Relaxed structures: Fm-3m Cu(111) on P63/mmc Sr(0001)

3 cells of Cu(111) on 1 of Sr(0001), with [11-2] along [11-20]; the film is strained by −2.2% and −2.2% in the plane and +1.5% along its normal. The learned potential PET-MAD placed the film on the substrate, for up to three pairs of terminations. DFT then relaxed up to 6 Å on each side of the interface, with the rest of the substrate held and the rest of the film rigid, and the same atoms of each slab alone.

The interface (Cu18Sr4), relaxed in r2SCAN+rVV10:
22
Lattice="4.2755 0 0 -2.1377 3.7027 0 0 0 38.4" pbc="T T F"
Sr 0.009 2.471 7.451
Sr 2.146 1.243 10.9
Sr -0.01 2.453 14.389
Sr 2.109 1.216 18.011
Cu -0.048 2.465 20.502
Cu 2.092 3.699 20.506
Cu 2.089 1.23 20.784
Cu 3.543 1.242 22.716
Cu 1.371 2.496 22.715
Cu -0.767 3.69 22.719
Cu 2.807 0.007 24.79
Cu 0.671 1.241 24.789
Cu 2.808 2.475 24.789
Cu 4.235 0.01 26.867
Cu 2.097 1.244 26.867
Cu -0.04 2.479 26.867
Cu 1.382 0.003 28.925
Cu 3.519 1.238 28.925
Cu 1.382 2.472 28.925
Cu 2.807 0.004 30.985
Cu 0.67 1.238 30.985
Cu 2.807 2.472 30.985

The strained slab of Fm-3m Cu(111) alone (Cu18), relaxed in r2SCAN+rVV10:
18
Lattice="4.2755 0 0 -2.1377 3.7027 0 0 0 24" pbc="T T F"
Cu 2.074 1.2 6.797
Cu -0.063 2.434 6.797
Cu 2.074 3.668 6.797
Cu 3.509 1.215 8.87
Cu 1.371 2.449 8.87
Cu -0.767 3.683 8.869
Cu 0.665 1.225 10.947
Cu 2.802 2.459 10.947
Cu 0.665 3.694 10.947
Cu 4.237 0.007 13.03
Cu 2.1 1.241 13.03
Cu -0.038 2.475 13.03
Cu 1.384 0 15.087
Cu 3.522 1.234 15.087
Cu 1.384 2.468 15.087
Cu 2.81 0 17.148
Cu 0.672 1.234 17.148
Cu 2.81 2.468 17.148
